Relaxed structures: P63/mcm Nb5N6(10-10) on Pm-3n Nb3Pt(100)

1 cell of Nb5N6(10-10) on 2 of Nb3Pt(100), with [1-210] along [010]; the film is strained by −0.7% and −0.8% in the plane and +0.6% along its normal. The learned potential PET-MAD placed the film on the substrate, for up to three pairs of terminations. DFT then relaxed up to 6 Å on each side of the interface, with the rest of the substrate held and the rest of the film rigid, and the same atoms of each slab alone.

The interface (36 N, 60 Nb and 10 Pt atoms), relaxed in r2SCAN+rVV10:
106
Lattice="5.1591 0 0 0 10.3182 0 0 0 38.4" pbc="T T F"
Nb 1.264 0.015 6.835
Nb 3.894 0.017 6.837
Nb 1.264 5.174 6.835
Nb 3.894 5.176 6.837
Pt 2.569 2.593 6.887
Pt 2.569 7.752 6.887
Nb 5.152 2.59 7.837
Nb 5.152 7.749 7.837
Pt 5.157 0.004 9.318
Nb 2.575 1.294 9.314
Nb 2.574 3.88 9.313
Pt 5.157 5.163 9.318
Nb 2.575 6.453 9.314
Nb 2.574 9.039 9.313
Nb 5.155 2.582 10.498
Nb 5.155 7.741 10.498
Nb 1.29 0 11.845
Nb 3.869 0 11.845
Pt 2.58 2.58 11.845
Nb 1.29 5.159 11.845
Nb 3.869 5.159 11.845
Pt 2.58 7.739 11.845
Nb 5.158 2.58 13.084
Nb 5.158 7.738 13.084
Pt 0.026 -0.001 14.395
Nb 2.551 1.291 14.435
Nb 2.608 3.868 14.436
Pt 5.132 5.158 14.397
Nb 2.606 6.449 14.435
Nb 2.55 9.027 14.437
Nb 5.158 2.578 15.633
Nb 5.157 7.738 15.633
Nb 3.929 0 16.942
Pt 2.576 2.579 16.889
Nb 1.226 5.159 16.944
Pt 2.579 7.737 16.889
Nb 3.736 5.157 17.815
Nb 1.419 10.316 17.815
Nb 5.157 2.578 18.232
Nb 5.157 7.737 18.232
N 0.934 1.265 19.603
Nb 2.578 2.577 19.625
N 4.22 3.889 19.603
N 4.22 6.424 19.602
Nb 2.577 7.736 19.625
N 0.934 9.048 19.603
Nb 0.756 5.156 19.708
Nb 4.398 10.316 19.707
N 3.425 1.32 21.145
Nb 5.157 2.577 21.134
N 1.729 3.833 21.146
N 1.729 6.479 21.146
Nb 5.157 7.736 21.134
N 3.425 8.992 21.145
Nb 3.384 5.156 21.191
Nb 1.77 10.315 21.19
N 0.821 1.32 22.652
N 4.335 3.834 22.652
Nb 0.909 5.156 22.68
N 4.334 6.479 22.652
N 0.82 8.993 22.652
Nb 4.246 10.315 22.68
Nb 5.157 2.576 24.144
Nb 3.418 5.157 24.134
Nb 5.156 7.735 24.144
Nb 1.736 10.316 24.134
N 3.452 1.327 24.203
N 1.703 3.827 24.204
N 1.702 6.486 24.203
N 3.452 8.986 24.204
N 4.284 3.833 25.647
N 0.872 8.994 25.648
N 0.867 1.319 25.654
Nb 2.578 2.575 25.685
Nb 0.84 5.157 25.723
N 4.285 6.48 25.654
Nb 2.575 7.734 25.686
Nb 4.315 10.316 25.723
N 3.425 1.323 27.193
N 1.736 3.832 27.194
Nb 3.463 5.157 27.175
N 1.728 6.483 27.193
N 3.42 8.99 27.192
Nb 1.692 10.317 27.176
N 0.905 1.307 28.735
Nb 2.581 2.573 28.654
N 4.247 3.846 28.735
Nb 0.814 5.156 28.653
N 4.248 6.465 28.734
Nb 2.577 7.736 28.651
N 0.908 9.005 28.734
Nb 4.341 10.314 28.654
N 3.466 1.303 30.208
N 1.687 3.85 30.203
Nb 3.411 5.158 30.232
N 1.687 6.463 30.204
N 3.467 9.009 30.207
Nb 1.743 10.316 30.232
Nb 5.157 2.575 30.353
Nb 5.155 7.741 30.353
Nb 4.46 -0.001 31.595
N 0.758 1.299 31.613
N 4.401 3.854 31.61
Nb 0.693 5.158 31.59
N 4.396 6.459 31.61
N 0.757 9.013 31.613

The strained slab of P63/mcm Nb5N6(10-10) alone (36 N and 30 Nb atoms), relaxed in r2SCAN+rVV10:
66
Lattice="5.1591 0 0 0 10.3182 0 0 0 25.6" pbc="T T F"
N 0.935 1.364 6.765
N 4.214 3.785 6.774
N 4.214 6.523 6.77
N 0.933 8.944 6.774
Nb 2.572 2.574 6.946
Nb 0.583 5.154 6.927
Nb 2.575 7.734 6.947
Nb 4.564 10.315 6.928
N 3.434 1.32 8.331
Nb 5.154 2.571 8.28
N 1.713 3.828 8.33
Nb 3.37 5.154 8.331
N 1.713 6.479 8.33
Nb 5.154 7.733 8.281
N 3.434 8.986 8.331
Nb 1.777 10.314 8.33
N 0.835 1.32 9.841
N 4.314 3.826 9.842
N 4.312 6.479 9.841
N 0.833 8.985 9.842
Nb 0.89 5.153 9.876
Nb 4.256 10.312 9.876
Nb 5.153 2.571 11.316
Nb 3.412 5.153 11.315
Nb 5.151 7.73 11.317
Nb 1.735 10.312 11.315
N 3.449 1.324 11.385
N 1.697 3.821 11.387
N 1.696 6.483 11.385
N 3.449 8.981 11.387
N 0.863 1.314 12.835
N 4.28 3.829 12.828
N 4.281 6.476 12.835
N 0.868 8.99 12.829
Nb 2.574 2.571 12.866
Nb 0.836 5.153 12.903
Nb 2.571 7.73 12.866
Nb 4.31 10.312 12.903
N 3.421 1.319 14.374
N 1.732 3.828 14.374
Nb 3.459 5.153 14.355
N 1.724 6.478 14.374
N 3.416 8.985 14.373
Nb 1.688 10.312 14.357
Nb 2.577 2.568 15.834
Nb 0.809 5.152 15.834
Nb 2.573 7.732 15.831
Nb 4.337 10.31 15.834
N 0.901 1.303 15.916
N 4.243 3.842 15.916
N 4.244 6.461 15.915
N 0.904 9.001 15.915
N 3.462 1.299 17.389
N 1.683 3.846 17.384
Nb 3.407 5.154 17.413
N 1.683 6.459 17.385
N 3.463 9.005 17.388
Nb 1.739 10.312 17.413
Nb 5.153 2.571 17.534
Nb 5.151 7.737 17.534
N 0.754 1.295 18.794
N 4.397 3.85 18.791
Nb 0.689 5.154 18.771
N 4.392 6.454 18.791
N 0.752 9.009 18.794
Nb 4.456 10.313 18.776

The interface (36 N, 60 Nb and 10 Pt atoms), relaxed in r2SCAN+rVV10:
106
Lattice="5.1591 0 0 0 10.3182 0 0 0 38.4" pbc="T T F"
Nb 5.145 2.563 6.522
Nb 5.145 7.723 6.522
Pt 5.155 5.148 7.62
Pt 5.155 10.307 7.62
Nb 2.571 1.307 7.729
Nb 2.576 3.851 7.723
Nb 2.571 6.466 7.729
Nb 2.576 9.01 7.723
Nb 0.001 2.571 8.948
Nb 0.001 7.73 8.948
Pt 2.583 2.578 10.243
Nb 1.292 5.154 10.185
Nb 3.872 5.157 10.19
Pt 2.583 7.737 10.243
Nb 1.292 10.313 10.185
Nb 3.872 10.316 10.19
Nb 0.005 2.58 11.537
Nb 0.005 7.739 11.537
Pt 0 0 12.787
Nb 2.58 1.29 12.787
Nb 2.58 3.869 12.787
Pt 0 5.159 12.787
Nb 2.58 6.449 12.787
Nb 2.58 9.028 12.787
Nb 0.001 2.579 14.132
Nb 0 7.738 14.132
Pt 2.58 2.579 15.325
Pt 2.58 7.738 15.325
Nb 1.341 0 15.364
Nb 3.931 0 15.379
Nb 1.228 5.159 15.379
Nb 3.818 5.159 15.363
Nb 0 2.579 16.784
Nb 0 7.738 16.784
Pt 0.297 0 17.871
Nb 2.908 1.312 17.918
Nb 2.251 3.847 17.918
Pt 4.862 5.159 17.871
Nb 2.251 6.471 17.918
Nb 2.908 9.006 17.918
Nb 0 2.58 19.746
Nb 0 7.738 19.746
N 3.387 1.382 19.997
N 1.771 3.776 19.998
N 1.771 6.541 19.997
N 3.387 8.935 19.997
Nb 1.755 0 20.137
Nb 3.404 5.159 20.137
Nb 4.311 0 21.522
N 0.83 1.349 21.472
Nb 2.579 2.579 21.524
N 4.328 3.81 21.472
Nb 0.848 5.159 21.522
N 4.328 6.508 21.472
Nb 2.579 7.739 21.524
N 0.83 8.968 21.472
Nb 1.656 0 23.042
N 3.422 1.314 23.021
N 1.738 3.844 23.023
Nb 3.503 5.159 23.042
N 1.737 6.473 23.022
N 3.421 9.003 23.022
Nb 4.313 0 24.492
Nb 2.58 2.578 24.473
Nb 0.846 5.159 24.493
Nb 2.578 7.737 24.473
N 0.872 1.331 24.568
N 4.286 3.827 24.57
N 4.286 6.491 24.568
N 0.872 8.986 24.57
N 3.449 1.321 26.015
Nb 0 2.577 26.047
N 1.707 3.835 26.008
N 1.708 6.482 26.015
Nb 5.157 7.736 26.047
N 3.454 8.996 26.009
Nb 1.737 0 26.084
Nb 3.421 5.159 26.084
Nb 4.274 0 27.538
Nb 0.886 5.159 27.536
N 0.848 1.325 27.554
N 4.318 3.834 27.555
N 4.309 6.484 27.555
N 0.843 8.992 27.553
Nb 0.004 2.575 29.015
Nb 3.395 5.158 29.014
Nb 5.159 7.738 29.012
Nb 1.763 10.316 29.015
N 3.487 1.309 29.097
N 1.67 3.849 29.096
N 1.671 6.467 29.095
N 3.49 9.007 29.096
Nb 4.325 0 30.594
N 0.889 1.305 30.57
N 4.269 3.852 30.564
Nb 0.834 5.16 30.593
N 4.269 6.465 30.566
N 0.89 9.011 30.569
Nb 2.58 2.577 30.714
Nb 2.578 7.743 30.714
Nb 1.883 0.001 31.956
N 3.34 1.301 31.975
N 1.823 3.856 31.971
Nb 3.275 5.16 31.951
N 1.819 6.46 31.972
N 3.338 9.015 31.975

The interface (36 N, 60 Nb and 10 Pt atoms), relaxed in r2SCAN+rVV10:
106
Lattice="5.1591 0 0 0 10.3182 0 0 0 38.4" pbc="T T F"
Nb 1.264 0.015 7.026
Nb 3.894 0.017 7.028
Nb 1.264 5.174 7.026
Nb 3.894 5.176 7.028
Pt 2.569 2.593 7.078
Pt 2.569 7.752 7.078
Nb 5.152 2.59 8.028
Nb 5.152 7.749 8.028
Pt 5.157 0.004 9.509
Nb 2.575 1.294 9.505
Nb 2.574 3.88 9.504
Pt 5.157 5.163 9.509
Nb 2.575 6.453 9.505
Nb 2.574 9.039 9.504
Nb 5.155 2.582 10.69
Nb 5.155 7.741 10.69
Nb 1.29 0 12.037
Nb 3.869 0 12.037
Pt 2.58 2.58 12.037
Nb 1.29 5.159 12.037
Nb 3.869 5.159 12.037
Pt 2.58 7.739 12.037
Nb 0 2.58 13.316
Nb 0 7.739 13.316
Pt 5.08 -0.001 14.561
Nb 2.603 1.287 14.591
Nb 2.555 3.87 14.592
Pt 0.079 5.158 14.561
Nb 2.556 6.446 14.591
Nb 2.603 9.029 14.592
Nb 5.158 2.577 16.021
Nb 0 7.736 16.021
Nb 1.215 -0.001 16.913
Nb 3.943 5.158 16.913
Pt 2.581 2.577 16.969
Pt 2.578 7.736 16.97
Nb 1.259 5.153 17.632
Nb 3.899 10.312 17.632
Nb 0 2.571 18.804
Nb 5.158 7.73 18.804
N 3.517 1.308 19.342
N 1.642 3.831 19.34
N 1.641 6.468 19.342
N 3.516 8.99 19.34
Nb 3.358 5.149 19.467
Nb 1.8 10.309 19.467
Nb 2.579 2.57 20.737
Nb 2.579 7.729 20.736
N 0.843 1.377 20.804
N 4.316 3.761 20.803
Nb 0.795 5.149 20.826
N 4.315 6.536 20.804
N 0.843 8.92 20.803
Nb 4.363 10.308 20.826
N 3.458 1.314 22.298
N 1.701 3.824 22.299
N 1.7 6.474 22.298
N 3.457 8.983 22.299
Nb 0 2.57 22.421
Nb 3.418 5.149 22.381
Nb 5.158 7.728 22.421
Nb 1.741 10.308 22.381
N 0.859 1.301 23.846
N 4.3 3.837 23.848
Nb 0.894 5.149 23.845
N 4.298 6.46 23.846
N 0.859 8.997 23.847
Nb 4.264 10.308 23.845
Nb 3.421 5.15 25.314
Nb 0 7.728 25.349
Nb 1.737 10.309 25.314
N 3.447 1.313 25.382
Nb 5.158 2.566 25.353
N 1.705 3.828 25.39
N 1.708 6.471 25.381
N 3.454 8.985 25.389
N 0.873 1.31 26.83
N 4.282 3.83 26.823
N 4.284 6.471 26.827
N 0.877 8.99 26.825
Nb 2.579 2.568 26.866
Nb 0.836 5.151 26.893
Nb 2.575 7.725 26.867
Nb 4.322 10.309 26.893
Nb 3.472 5.15 28.334
Nb 1.687 10.311 28.337
N 3.413 1.312 28.353
N 1.753 3.832 28.352
N 1.745 6.47 28.353
N 3.408 8.99 28.352
N 0.873 1.314 29.922
Nb 2.584 2.565 29.898
N 4.282 3.829 29.931
Nb 0.823 5.15 29.857
N 4.284 6.47 29.925
Nb 2.583 7.731 29.895
N 0.878 8.989 29.93
Nb 4.332 10.312 29.857
Nb 0.003 2.567 31.202
Nb 0 7.731 31.195
Nb 3.161 5.151 31.302
Nb 1.995 10.315 31.303
N 3.514 1.37 31.41
N 1.647 3.774 31.4
N 1.643 6.529 31.406
N 3.512 8.93 31.404

The strained slab of P63/mcm Nb5N6(10-10) alone (36 N and 30 Nb atoms), relaxed in r2SCAN+rVV10:
66
Lattice="5.1591 0 0 0 10.3182 0 0 0 25.6" pbc="T T F"
N 3.36 1.267 6.817
N 1.801 3.851 6.816
Nb 3.316 5.139 6.837
N 1.801 6.426 6.816
N 3.36 9.011 6.817
Nb 1.845 10.298 6.837
Nb 2.58 2.56 8.063
Nb 2.58 7.718 8.063
N 0.877 1.316 8.237
N 4.284 3.802 8.236
Nb 0.815 5.139 8.182
N 4.284 6.475 8.235
N 0.877 8.962 8.236
Nb 4.346 10.298 8.181
N 3.478 1.288 9.702
Nb 0.001 2.561 9.666
N 1.684 3.83 9.703
N 1.684 6.447 9.702
Nb 0.001 7.717 9.664
N 3.478 8.99 9.702
Nb 3.404 5.139 9.774
Nb 1.758 10.298 9.774
N 0.829 1.316 11.232
N 4.333 3.803 11.234
Nb 0.896 5.139 11.231
N 4.332 6.475 11.233
N 0.829 8.962 11.233
Nb 4.265 10.298 11.231
Nb 0.001 2.556 12.737
Nb 3.423 5.14 12.698
Nb 0.002 7.718 12.733
Nb 1.739 10.299 12.698
N 3.449 1.303 12.767
N 1.707 3.818 12.775
N 1.709 6.46 12.766
N 3.456 8.975 12.774
N 0.875 1.3 14.214
N 4.284 3.82 14.207
N 4.285 6.461 14.212
N 0.878 8.98 14.21
Nb 2.581 2.557 14.25
Nb 0.838 5.141 14.277
Nb 2.577 7.715 14.251
Nb 4.323 10.299 14.278
N 3.415 1.301 15.737
N 1.754 3.822 15.736
Nb 3.474 5.14 15.718
N 1.747 6.46 15.737
N 3.409 8.98 15.736
Nb 1.689 10.3 15.721
Nb 0.824 5.14 17.241
Nb 4.334 10.302 17.241
N 0.875 1.304 17.306
Nb 2.585 2.554 17.282
N 4.284 3.819 17.316
N 4.286 6.46 17.309
Nb 2.585 7.72 17.279
N 0.88 8.979 17.314
Nb 0.005 2.556 18.587
Nb 0.001 7.721 18.579
Nb 3.162 5.141 18.686
Nb 1.997 10.305 18.687
N 3.516 1.36 18.794
N 1.648 3.764 18.785
N 1.645 6.519 18.79
N 3.514 8.92 18.789
